Relaxed point defects in Sb4Se3S3 (P21/m)

Each is one defect in a periodic cell, named by the atoms that it adds and removes. Nearby atoms may have rearranged, and its site needn't be the most stable one. Unless it was free, the lattice is the bulk crystal's, which may come from another functional.

Sb in place of one S atom (S17Sb25Se18, charge -1), relaxed in r2SCAN+rVV10:
60
Lattice="11.3658 0 0.0043 0 11.7383 0 -0.2128 0 11.8738" pbc="T T T"
Sb 9.61 1.006 0.228
Sb 9.419 4.925 0.393
Sb 9.409 8.812 0.384
S 4.37 0.982 0.616
S 4.423 4.961 0.577
S 4.406 8.736 0.578
S 10.729 2.961 1.427
S 10.713 6.875 1.418
S 10.731 10.788 1.414
Sb 6.06 6.863 1.707
Sb 6.145 2.902 1.763
Sb 6.144 10.818 1.766
Se 7.879 0.986 2.628
Se 7.935 4.888 2.582
Se 7.938 8.831 2.577
Se 2.002 6.859 3.414
Se 1.976 10.784 3.449
Se 1.976 2.94 3.456
Sb 0.119 1 4.179
Sb 0.166 4.906 4.198
Sb 0.176 8.816 4.192
Se 4.857 1.01 4.405
Se 4.888 4.91 4.391
Se 4.887 8.845 4.385
S 9.792 2.947 5.358
S 9.814 6.842 5.422
S 9.784 10.75 5.352
Sb 3.523 2.98 5.627
Sb 3.522 6.879 5.594
Sb 3.519 10.774 5.619
Sb 7.47 0.948 6.119
Sb 7.529 4.866 6.263
Sb 7.523 8.767 6.252
S 1.168 0.973 6.43
S 1.231 4.896 6.426
S 1.235 8.797 6.42
Se 6.154 2.895 7.425
Se 6.147 6.816 7.446
Se 6.155 10.736 7.419
Sb 10.871 2.882 7.605
Sb 10.879 6.824 7.643
Sb 10.86 10.76 7.592
Se 9.022 0.961 8.316
Se 9.067 4.879 8.44
Se 9.062 8.784 8.429
Se 3.395 2.97 9.448
Se 3.373 6.838 9.381
Se 3.374 10.721 9.446
Sb 0.378 0.964 10.229
Sb 5.235 4.866 10.225
Sb 5.206 8.795 10.22
Sb 5.194 0.957 10.267
S 0.51 4.909 10.449
S 0.501 8.722 10.439
S 6.941 2.934 11.372
S 7.04 6.859 11.417
S 6.928 10.758 11.373
Sb 1.781 6.822 11.509
Sb 1.771 3.035 11.591
Sb 1.736 10.604 11.59

Sb in place of one Se atom (S18Sb25Se17, charge -1), loosely relaxed in r2SCAN+rVV10:
60
Lattice="11.3658 0 0.0043 0 11.7383 0 -0.2128 0 11.8738" pbc="T T T"
Sb 9.41 1.012 0.336
Sb 9.441 4.933 0.322
Sb 9.443 8.823 0.325
S 4.19 4.97 0.463
S 4.176 8.716 0.452
S 4.277 0.98 0.58
S 10.728 10.764 1.349
S 10.717 2.998 1.358
S 10.69 6.88 1.389
Sb 5.993 6.857 1.623
Sb 6.103 2.925 1.789
Sb 6.096 10.795 1.786
Se 7.873 4.941 2.498
Se 7.87 8.771 2.499
Sb 7.975 0.979 2.783
Se 2.013 6.86 3.426
Se 2.012 2.947 3.45
Se 2.016 10.774 3.454
Sb 0.196 0.993 4.245
Sb 0.2 4.907 4.22
Sb 0.202 8.817 4.22
Se 4.923 1.008 4.443
Se 4.93 4.921 4.393
Se 4.932 8.83 4.402
S 9.866 6.85 5.435
S 9.858 2.921 5.464
S 9.857 10.774 5.458
Sb 3.563 2.98 5.621
Sb 3.576 6.875 5.605
Sb 3.566 10.776 5.628
Sb 7.597 0.954 6.294
Sb 7.565 4.859 6.268
Sb 7.569 8.782 6.267
S 1.27 4.892 6.444
S 1.272 8.802 6.443
S 1.28 0.978 6.463
Se 6.198 2.92 7.479
Se 6.203 6.819 7.46
Se 6.203 10.725 7.476
Sb 10.942 2.916 7.689
Sb 10.948 6.829 7.655
Sb 10.941 10.746 7.686
Se 9.121 4.881 8.435
Se 9.122 8.788 8.433
Se 9.129 0.967 8.483
Se 3.273 6.835 9.245
Se 3.305 2.906 9.348
Se 3.304 10.772 9.344
Sb 5.101 4.865 10.165
Sb 5.097 8.807 10.158
Sb 5.14 0.96 10.257
S 0.478 4.84 10.422
S 0.476 8.802 10.428
S 0.517 0.953 10.456
S 6.86 6.848 11.297
S 6.852 2.951 11.374
S 6.839 10.739 11.369
Sb 1.736 2.921 11.511
Sb 1.829 6.824 11.46
Sb 1.733 10.723 11.517
